Relaxed structures from a DFT study of an O vacancy near the interface of amorphous HfO2 on amorphous In2O3

They can include metastable forms and reference structures, such as a clean host or a free molecule. Learned potentials proposed many of the starting structures, and made any amorphous part.

A periodic cell (Hf40In52O157, charge +2), relaxed in r2SCAN:
249
Lattice="11 0 0 0 11 0 0 0 26.2338" pbc="T T T"
O 10.815 9.455 0.001
O 9.496 7.07 0.203
Hf 7.693 8.108 0.193
O 5.841 9.434 0.213
Hf 5.615 5.403 0.31
O 0.02 4.557 0.385
In 1.835 5.672 0.512
O 3.928 6.391 0.482
In 9.816 0.24 0.648
O 1.025 0.768 0.613
O 7.699 0.884 0.766
O 2.718 3.639 1.011
O 2.794 9.603 1.159
In 5.709 0.305 1.394
In 0.742 2.898 1.437
In 4.346 8.228 1.398
O 3.762 1.223 1.618
O 6.486 7.114 1.572
O 8.64 9.3 1.628
O 9.863 1.997 1.93
In 10.719 8.288 1.89
O 1.494 7.171 2.034
In 7.881 2.878 2.078
O 5.594 4.543 2.093
In 2.094 0.115 2.476
O 6.085 1.961 2.669
In 4.187 3.032 2.705
O 0.965 4.687 2.901
O 8.224 4.764 2.971
O 0.191 10.115 3.048
O 5.582 10.108 3.193
O 1.318 1.916 3.309
In 7.481 9.213 3.31
In 6.429 5.941 3.443
O 4.287 7.426 3.377
In 10.115 5.312 3.586
In 2.366 6.403 3.738
O 10.01 7.431 3.707
In 10.238 1.48 3.972
O 3.504 4.495 4.144
O 8.213 2.083 4.153
O 7.113 7.598 4.447
O 2.652 10.557 4.518
In 6.314 0.954 4.617
In 1.599 3.57 4.637
O 4.327 1.994 4.668
In 4.221 9.029 4.808
O 10.433 3.451 4.885
O 7.897 10.471 4.899
In 0.762 9.565 5.023
O 2.233 8.034 5.199
O 6.389 5.012 5.416
O 1.318 5.585 5.514
In 8.226 3.628 5.593
O 9.196 5.521 5.645
In 8.899 7.54 5.578
O 10.676 0.459 5.705
In 4.775 3.703 5.833
O 5.074 10.658 6.125
In 3.19 0.857 6.153
O 6.657 2.386 6.287
O 1.818 2.554 6.436
O 10.323 8.868 6.451
O 4.578 7.907 6.627
In 8.951 10.53 6.669
In 10.801 4.888 6.839
In 2.626 6.734 6.914
O 7.559 7.91 7.138
O 4.131 5.196 7.204
In 5.975 6.341 7.17
In 0.293 1.619 7.534
O 4.179 2.328 7.493
O 9.685 3.174 7.544
O 1.853 10.912 7.623
In 5.663 9.371 7.854
In 5.995 1.423 7.995
O 1.502 5.015 8.11
O 7.379 10.779 8.087
O 10.085 0.131 8.394
O 9.826 6.035 8.431
O 1.556 7.711 8.398
In 2.942 3.639 8.548
In 0.411 9.407 8.542
O 7.203 5.16 8.595
O 4.679 10.939 9.03
In 8.187 7.258 9.056
O 5.941 7.699 9.09
O 1.474 2.18 9.353
In 8.996 4.001 9.392
In 2.673 0.387 9.617
In 0.621 6.203 9.554
O 9.618 8.818 9.617
O 6.475 2.318 9.781
In 8.608 10.887 9.987
O 4.036 4.338 10.113
In 6.056 4.39 10.198
O 1.39 9.964 10.412
O 10.679 4.569 10.498
O 9.387 1.923 10.584
O 6.659 10.027 10.879
In 5.51 0.814 10.983
In 0.391 2.726 11.149
O 3.601 7.42 11.232
O 7.944 7.354 11.165
In 5.694 8.009 11.16
O 7.922 4.317 11.268
O 3.534 1.194 11.373
O 0.603 7.082 11.416
O 5.79 5.893 11.711
In 9.772 8.256 11.716
O 1.946 4.255 11.939
In 2.045 8.606 11.851
In 3.724 5.426 11.959
O 9.071 10.275 11.988
In 8.328 2.604 12.391
O 6.795 1.2 12.529
In 7.696 5.899 12.72
O 0.938 1.482 12.825
In 0.254 5.397 12.777
In 2.958 2.454 13.016
O 10.275 3.593 12.993
O 4.58 3.714 13.132
O 5.853 8.659 13.198
O 0.228 9.034 13.212
In 7.224 10.244 13.172
O 9.565 6.779 13.322
In 10.435 10.956 13.372
O 3.152 9.085 13.541
O 9.223 1.53 14.032
O 7.263 3.58 14.15
O 4.021 6.106 14.18
O 1.646 3.821 14.473
O 3.612 1.11 14.556
O 6.755 6.098 14.567
O 0.849 6.421 14.574
Hf 0.136 2.616 14.681
Hf 4.555 8.119 14.716
O 8.781 9.3 14.658
In 2.249 10.504 14.718
Hf 5.437 4.39 14.788
Hf 10.481 7.947 14.988
O 6.846 0.347 15.121
O 0.465 0.523 15.189
Hf 2.437 5.511 15.516
Hf 7.92 2.239 15.562
O 9.705 3.611 15.686
O 1.163 8.87 15.656
O 6.214 8.483 15.866
O 3.675 3.944 16.042
O 3.826 9.81 16.042
Hf 4.903 0.682 16.104
O 5.909 2.642 16.222
O 9.306 6.564 16.23
O 3.341 7.222 16.333
Hf 7.214 6.87 16.41
Hf 8.015 10.072 16.444
O 9.031 0.855 16.592
O 5.756 5.43 16.723
O 0.901 2.359 16.816
O 10.055 9.546 16.934
Hf 10.939 0.627 17.303
Hf 9.441 4.746 17.286
O 1.681 5.129 17.346
Hf 2.265 8.592 17.287
O 8.059 3.25 17.468
O 6.188 10.775 17.462
O 3.672 1.234 17.591
Hf 2.616 3.167 17.7
O 7.863 8.411 17.794
Hf 6.254 3.978 17.947
O 1.518 10.485 17.912
O 0.663 7.592 18.138
O 7.725 5.663 18.186
O 4.425 3.516 18.712
O 10.6 4.501 18.845
Hf 9.883 8.673 18.767
O 8.457 10.471 18.829
O 10.328 1.504 19.082
O 3.278 9.057 19.086
Hf 6.546 9.861 19.154
Hf 2.935 0.161 19.262
Hf 1.126 5.9 19.334
O 1.885 1.823 19.354
O 2.148 4.128 19.621
O 3.216 6.356 19.605
O 5.937 8.019 19.57
O 9.181 7.158 19.893
O 6.308 4.517 19.98
O 4.926 10.988 20.031
Hf 7.252 6.433 20.119
Hf 0.355 2.963 20.189
O 10.509 9.889 20.239
Hf 9.043 0.629 20.435
Hf 4.149 4.663 20.366
Hf 4.068 7.865 20.522
O 7.287 1.788 20.578
O 0.621 7.417 20.717
O 7.214 10.268 21.083
O 0.286 4.912 21.245
O 2.022 10.793 21.227
O 9.638 2.498 21.331
O 8.45 5.15 21.284
O 5.28 6.352 21.279
Hf 5.811 0.795 21.711
Hf 7.443 3.501 21.74
Hf 0.856 9.139 21.717
Hf 9.939 6.497 21.849
O 7.698 7.56 21.929
O 5.251 2.788 21.985
O 3.099 4.65 22.04
O 1.112 2.46 22.077
O 2.847 8.126 22.058
O 9.337 0.098 22.381
O 9.996 8.503 22.605
O 4.25 0.087 22.756
Hf 8.043 9.502 22.856
Hf 2.359 1.008 22.973
Hf 1.265 4.421 23.098
O 6.41 4.713 23.115
Hf 10.156 1.791 23.318
O 0.644 6.455 23.268
Hf 6.441 6.732 23.348
O 8.094 2.665 23.428
O 6.072 8.779 23.517
O 6.795 0.24 23.553
Hf 4.417 4.272 23.58
O 4.526 6.354 23.845
O 1.158 9.047 23.787
O 0.709 0.579 23.912
O 2.96 2.76 23.897
O 9.191 6.28 23.853
O 10.644 3.669 24.015
Hf 2.626 7.281 23.987
Hf 4.998 10.254 24.526
O 2.473 5.202 24.558
Hf 10.464 7.867 24.655
O 8.541 8.967 24.767
O 3.084 0.332 24.928
O 3.541 8.843 24.914
O 9.306 1.166 25.064
Hf 7.39 1.812 25.144
O 6.866 6.527 25.337
In 9.383 4.84 25.403
O 5.001 3.814 25.471
O 5.458 1.084 25.576
O 1.308 7.446 25.61
Hf 1.766 9.958 25.641
In 3.529 2.179 25.918
O 7.79 3.645 26.182

A periodic cell (Hf40In52O157, charge +2), relaxed in HSE06:
249
Lattice="11 0 0 0 11 0 0 0 26.2338" pbc="T T T"
O 10.809 9.451 0.025
O 9.495 7.071 0.236
Hf 7.707 8.082 0.234
Hf 5.602 5.422 0.339
O 5.796 9.424 0.264
O 0.036 4.518 0.38
In 1.827 5.645 0.514
O 3.91 6.394 0.486
O 1.01 0.779 0.627
In 9.817 0.234 0.665
O 7.708 0.863 0.775
O 2.722 3.626 1.017
O 2.748 9.623 1.155
In 5.714 0.311 1.417
In 4.274 8.238 1.372
In 0.748 2.883 1.455
O 3.769 1.233 1.639
O 6.497 7.064 1.574
O 8.623 9.285 1.67
In 10.732 8.275 1.907
O 9.868 1.968 1.965
O 1.488 7.132 2.033
In 7.906 2.861 2.084
O 5.595 4.553 2.119
In 2.085 0.122 2.484
O 6.109 1.973 2.672
In 4.206 3.039 2.715
O 0.96 4.661 2.906
O 8.281 4.755 2.919
O 0.223 10.074 3.056
O 5.609 10.18 3.249
O 1.31 1.912 3.324
In 7.469 9.252 3.348
In 6.546 5.906 3.428
O 4.228 7.533 3.355
In 10.138 5.298 3.602
In 2.373 6.428 3.745
O 10.047 7.397 3.718
In 10.241 1.525 4.012
O 3.502 4.508 4.14
O 8.223 2.129 4.188
O 7.166 7.586 4.415
O 2.642 10.582 4.539
In 6.318 0.984 4.63
In 1.619 3.579 4.634
O 4.344 2.029 4.679
In 4.198 9.068 4.819
O 10.461 3.467 4.921
O 7.89 10.504 4.926
In 0.762 9.579 5.03
O 2.225 8.049 5.218
O 6.409 5.017 5.412
O 1.336 5.592 5.515
In 8.927 7.527 5.569
O 10.666 0.465 5.711
In 8.233 3.628 5.656
O 9.205 5.51 5.653
In 4.781 3.737 5.832
O 5.054 10.691 6.146
In 3.191 0.886 6.159
O 6.656 2.399 6.308
O 1.807 2.548 6.425
O 10.313 8.884 6.434
O 4.59 7.944 6.623
In 8.951 10.531 6.68
In 10.822 4.881 6.831
In 2.632 6.752 6.908
O 7.58 7.881 7.119
O 4.146 5.24 7.182
In 5.982 6.373 7.153
In 0.299 1.614 7.539
O 4.176 2.369 7.488
O 9.693 3.187 7.558
O 1.854 10.934 7.639
In 5.644 9.402 7.862
In 5.979 1.433 7.995
O 1.511 5.019 8.106
O 7.374 10.79 8.086
O 10.086 0.132 8.395
O 9.828 6.028 8.431
O 1.535 7.712 8.374
In 0.423 9.423 8.55
In 2.942 3.65 8.56
O 7.203 5.18 8.591
In 8.192 7.271 9.039
O 4.671 10.964 9.028
O 5.957 7.74 9.08
O 1.479 2.188 9.355
In 9.009 4.041 9.386
In 0.619 6.208 9.534
In 2.676 0.403 9.627
O 9.625 8.827 9.608
O 6.442 2.328 9.776
In 8.602 10.887 9.99
O 4.051 4.375 10.086
In 6.065 4.397 10.178
O 1.426 9.953 10.399
O 10.697 4.565 10.483
O 9.389 1.91 10.591
O 6.657 10.043 10.863
In 5.514 0.824 10.983
In 0.384 2.723 11.142
O 7.954 7.354 11.141
In 5.702 8.014 11.15
O 7.929 4.312 11.251
O 3.615 7.423 11.252
O 3.547 1.213 11.368
O 0.606 7.085 11.386
O 5.803 5.897 11.686
In 9.774 8.258 11.691
In 2.048 8.598 11.841
O 1.959 4.261 11.924
In 3.739 5.424 11.943
O 9.06 10.262 11.995
In 8.332 2.602 12.379
O 6.811 1.193 12.512
In 0.27 5.387 12.735
In 7.702 5.901 12.689
O 0.934 1.484 12.803
In 2.959 2.459 13.016
O 10.281 3.598 12.974
O 4.568 3.727 13.119
O 5.841 8.686 13.179
O 0.212 9.035 13.178
In 7.219 10.249 13.169
O 9.574 6.768 13.277
In 10.439 10.959 13.354
O 3.124 9.105 13.53
O 9.23 1.53 14.016
O 7.254 3.562 14.123
O 4.037 6.113 14.173
O 1.653 3.809 14.456
O 6.795 6.078 14.542
O 0.863 6.408 14.517
O 3.606 1.11 14.551
Hf 0.133 2.617 14.665
Hf 4.532 8.131 14.701
O 8.788 9.272 14.688
In 2.242 10.512 14.722
Hf 5.447 4.399 14.769
Hf 10.48 7.908 14.926
O 6.852 0.345 15.114
O 0.463 0.525 15.168
Hf 7.919 2.246 15.544
Hf 2.442 5.509 15.492
O 1.121 8.867 15.641
O 9.699 3.609 15.673
O 6.18 8.457 15.849
O 3.678 3.957 16.026
O 3.809 9.82 16.028
Hf 4.904 0.688 16.097
O 5.91 2.646 16.208
O 9.315 6.555 16.209
O 3.306 7.243 16.296
Hf 7.219 6.878 16.385
Hf 8.033 10.09 16.45
O 9.027 0.879 16.588
O 5.768 5.433 16.689
O 0.902 2.367 16.793
O 10.064 9.624 17
Hf 10.934 0.636 17.3
Hf 9.43 4.745 17.271
O 1.676 5.139 17.321
Hf 2.236 8.606 17.269
O 8.046 3.264 17.446
O 6.185 10.764 17.448
O 3.687 1.247 17.59
Hf 2.609 3.178 17.68
O 7.878 8.42 17.762
Hf 6.249 3.995 17.934
O 1.535 10.506 17.892
O 0.644 7.605 18.137
O 7.711 5.672 18.178
O 4.411 3.558 18.689
O 10.592 4.503 18.829
Hf 9.869 8.681 18.781
O 8.431 10.475 18.853
O 10.329 1.494 19.086
O 3.275 9.071 19.061
Hf 6.529 9.875 19.157
Hf 2.936 0.171 19.253
O 1.89 1.837 19.337
Hf 1.102 5.908 19.314
O 2.135 4.148 19.594
O 3.179 6.397 19.596
O 5.939 8.033 19.575
O 9.146 7.169 19.908
O 6.285 4.516 19.98
O 4.925 10.985 20.045
Hf 7.238 6.425 20.138
Hf 0.357 2.96 20.184
Hf 4.118 4.721 20.324
O 10.499 9.89 20.254
Hf 9.05 0.617 20.451
Hf 4.053 7.901 20.515
O 7.295 1.774 20.616
O 0.583 7.418 20.706
O 7.215 10.248 21.102
O 0.283 4.901 21.233
O 5.242 6.371 21.249
O 2.022 10.785 21.228
O 9.666 2.464 21.342
O 8.442 5.136 21.282
Hf 5.831 0.767 21.746
Hf 0.843 9.129 21.729
Hf 7.425 3.492 21.771
Hf 9.932 6.483 21.855
O 3.125 4.59 22.017
O 7.683 7.532 21.965
O 2.822 8.134 22.048
O 1.134 2.451 22.069
O 5.322 2.735 22.09
O 9.337 0.079 22.399
O 9.984 8.479 22.62
O 4.254 0.071 22.776
Hf 8.042 9.486 22.876
Hf 2.378 1.008 22.973
Hf 1.279 4.409 23.078
O 6.4 4.744 23.102
O 0.673 6.45 23.23
Hf 10.168 1.771 23.325
O 8.119 2.669 23.449
Hf 6.392 6.753 23.372
O 6.055 8.794 23.527
O 6.803 0.227 23.584
Hf 4.422 4.26 23.583
O 4.49 6.358 23.82
O 1.134 9.029 23.805
O 0.733 0.563 23.912
O 2.976 2.75 23.908
O 9.251 6.239 23.889
O 10.678 3.642 24.01
Hf 2.594 7.277 23.988
O 2.476 5.189 24.537
Hf 4.984 10.25 24.558
Hf 10.454 7.842 24.674
O 8.525 8.927 24.781
O 3.092 0.348 24.946
O 3.507 8.854 24.924
O 9.322 1.143 25.073
Hf 7.408 1.786 25.154
O 6.838 6.534 25.34
In 9.412 4.778 25.394
O 5.013 3.829 25.479
O 5.467 1.079 25.602
O 1.28 7.392 25.608
Hf 1.741 9.994 25.631
In 3.555 2.188 25.93
O 7.834 3.606 26.191

A periodic cell (Hf40In52O157), relaxed in HSE06:
249
Lattice="11 0 0 0 11 0 0 0 26.2338" pbc="T T T"
O 5.889 9.419 0.108
O 9.495 7.039 0.18
Hf 7.686 8.099 0.204
O 0.071 4.524 0.337
Hf 5.558 5.453 0.339
In 1.843 5.674 0.538
O 3.906 6.462 0.52
O 1.021 0.759 0.612
In 9.84 0.233 0.664
O 7.721 0.823 0.74
O 2.727 3.629 1.004
O 2.807 9.59 1.142
In 5.728 0.286 1.365
In 0.747 2.898 1.454
In 4.405 8.278 1.537
O 3.782 1.223 1.614
O 6.45 7.102 1.556
O 8.627 9.244 1.644
O 9.847 1.992 1.949
In 10.713 8.266 1.91
O 1.474 7.14 2.044
In 7.883 2.913 2.093
O 5.612 4.514 2.087
In 2.094 0.103 2.468
O 6.132 1.895 2.669
In 4.216 3.01 2.713
O 8.248 4.838 2.839
O 0.938 4.662 2.9
O 5.449 9.841 2.915
O 0.217 10.073 3.01
O 1.301 1.903 3.299
In 7.425 9.252 3.312
In 6.453 5.925 3.449
O 4.271 7.348 3.453
In 10.098 5.294 3.603
O 10.059 7.396 3.724
In 2.344 6.396 3.756
In 10.212 1.559 4.005
O 3.498 4.459 4.129
O 8.209 2.241 4.207
O 7.158 7.597 4.404
O 2.643 10.563 4.505
In 1.613 3.558 4.627
In 6.36 1.079 4.69
O 4.38 2.01 4.679
In 4.172 9.003 4.827
O 7.845 10.561 4.844
O 10.47 3.487 4.925
In 0.74 9.58 5.002
O 2.2 8.044 5.207
O 6.388 5.018 5.423
O 1.365 5.572 5.532
In 8.91 7.546 5.561
O 10.638 0.471 5.684
O 9.204 5.53 5.665
In 4.755 3.734 5.847
In 8.229 3.662 5.756
In 3.203 0.851 6.146
O 5.064 10.636 6.075
O 6.657 2.423 6.374
O 1.822 2.523 6.41
O 10.3 8.898 6.438
O 4.558 7.914 6.655
In 8.923 10.54 6.651
In 10.831 4.897 6.832
In 2.629 6.755 6.92
O 7.55 7.897 7.116
O 4.127 5.213 7.217
In 5.967 6.358 7.17
In 0.299 1.616 7.525
O 4.173 2.337 7.499
O 9.686 3.209 7.571
O 1.855 10.928 7.637
In 5.646 9.391 7.844
In 5.981 1.437 8.051
O 1.496 5.011 8.134
O 7.369 10.787 8.099
O 10.079 0.141 8.382
O 1.538 7.719 8.394
O 9.819 6.041 8.456
In 0.414 9.431 8.525
In 2.948 3.647 8.557
O 7.2 5.174 8.607
In 8.18 7.3 9.038
O 4.672 10.944 9.046
O 5.959 7.738 9.1
O 1.479 2.19 9.364
In 9.016 4.091 9.393
In 0.618 6.224 9.546
In 2.672 0.4 9.621
O 9.623 8.836 9.625
O 6.439 2.318 9.838
In 8.616 10.884 9.986
O 4.049 4.352 10.112
In 6.066 4.391 10.192
O 1.403 9.966 10.414
O 10.695 4.59 10.53
O 9.411 1.88 10.646
O 6.638 10.023 10.924
In 5.501 0.804 11.013
In 0.387 2.723 11.136
O 7.955 7.355 11.159
In 5.696 8.01 11.163
O 7.935 4.309 11.279
O 3.615 7.414 11.273
O 3.531 1.184 11.399
O 0.614 7.091 11.411
O 5.799 5.889 11.708
In 9.779 8.254 11.697
In 2.054 8.608 11.83
In 3.735 5.413 11.947
O 1.961 4.246 11.959
O 9.049 10.248 12.018
In 8.323 2.585 12.385
O 6.792 1.187 12.556
In 0.261 5.384 12.736
In 7.706 5.903 12.693
O 0.939 1.488 12.817
In 2.965 2.446 13.02
O 10.284 3.593 13.007
O 4.572 3.713 13.142
O 5.837 8.655 13.219
O 0.203 9.041 13.209
In 7.21 10.229 13.169
O 9.58 6.765 13.295
In 10.466 10.984 13.303
O 3.118 9.087 13.543
O 9.23 1.514 14.03
O 7.257 3.548 14.153
O 4.038 6.094 14.195
O 1.669 3.783 14.489
O 0.86 6.386 14.54
O 3.605 1.093 14.567
O 6.804 6.064 14.553
Hf 0.136 2.608 14.671
Hf 4.526 8.109 14.713
O 8.745 9.195 14.731
In 2.234 10.495 14.727
Hf 5.453 4.386 14.78
Hf 10.477 7.902 14.936
O 6.856 0.323 15.134
O 0.459 0.512 15.171
Hf 2.439 5.489 15.503
Hf 7.922 2.223 15.553
O 9.706 3.585 15.698
O 1.129 8.85 15.656
O 6.147 8.424 15.896
O 3.799 9.803 16.045
Hf 4.904 0.669 16.104
O 3.691 3.944 16.051
O 5.911 2.62 16.224
O 9.329 6.534 16.229
O 3.305 7.216 16.32
Hf 7.226 6.865 16.387
Hf 8.036 10.072 16.46
O 9.033 0.859 16.599
O 5.775 5.418 16.7
O 0.914 2.344 16.812
O 10.073 9.6 16.998
Hf 10.942 0.616 17.298
Hf 9.435 4.729 17.285
O 1.679 5.115 17.334
Hf 2.246 8.591 17.276
O 8.048 3.243 17.461
O 6.182 10.745 17.456
O 3.688 1.227 17.597
Hf 2.618 3.158 17.69
O 7.883 8.403 17.775
Hf 6.249 3.972 17.935
O 1.536 10.487 17.909
O 0.655 7.585 18.146
O 7.717 5.655 18.176
O 4.422 3.521 18.706
O 10.601 4.487 18.838
Hf 9.882 8.662 18.779
O 8.438 10.462 18.842
O 10.344 1.479 19.083
O 3.282 9.048 19.073
Hf 6.538 9.851 19.155
Hf 2.942 0.149 19.264
Hf 1.117 5.889 19.327
O 1.905 1.819 19.353
O 2.147 4.126 19.603
O 3.198 6.363 19.6
O 5.944 8.01 19.574
O 9.162 7.144 19.894
O 6.299 4.502 19.972
O 4.934 10.967 20.037
Hf 7.248 6.41 20.129
Hf 0.368 2.946 20.188
O 10.505 9.876 20.245
Hf 4.137 4.68 20.345
Hf 9.052 0.61 20.438
Hf 4.065 7.867 20.518
O 7.298 1.768 20.591
O 0.596 7.402 20.71
O 7.222 10.245 21.081
O 0.294 4.893 21.233
O 5.256 6.341 21.247
O 2.026 10.772 21.223
O 9.668 2.458 21.327
O 8.451 5.119 21.268
Hf 5.832 0.766 21.731
Hf 0.852 9.12 21.726
Hf 7.428 3.481 21.754
Hf 9.933 6.473 21.853
O 7.699 7.515 21.939
O 5.298 2.748 22.027
O 3.117 4.606 22.024
O 2.828 8.112 22.038
O 1.142 2.453 22.066
O 9.337 0.072 22.379
O 9.99 8.473 22.601
O 4.256 0.085 22.749
Hf 8.043 9.478 22.853
Hf 2.381 1 22.974
Hf 1.275 4.403 23.091
O 6.403 4.723 23.088
O 0.657 6.435 23.247
Hf 10.166 1.768 23.317
O 8.1 2.631 23.418
Hf 6.433 6.731 23.373
O 6.054 8.77 23.457
O 6.805 0.203 23.553
Hf 4.42 4.266 23.588
O 4.521 6.352 23.832
O 1.142 9.021 23.784
O 0.722 0.559 23.877
O 2.973 2.749 23.903
O 9.218 6.237 23.853
O 10.654 3.647 23.992
Hf 2.61 7.27 23.982
O 2.491 5.192 24.532
Hf 5.004 10.226 24.534
Hf 10.459 7.844 24.662
O 8.527 8.911 24.747
O 3.088 0.329 24.932
O 3.521 8.852 24.861
O 9.337 1.134 25.058
Hf 7.423 1.781 25.157
O 6.853 6.503 25.34
In 9.408 4.822 25.418
O 5.003 3.846 25.475
O 5.467 1.089 25.566
O 1.307 7.417 25.598
Hf 1.776 9.94 25.651
In 3.548 2.177 25.925
O 7.858 3.579 26.166
O 10.814 9.437 26.226
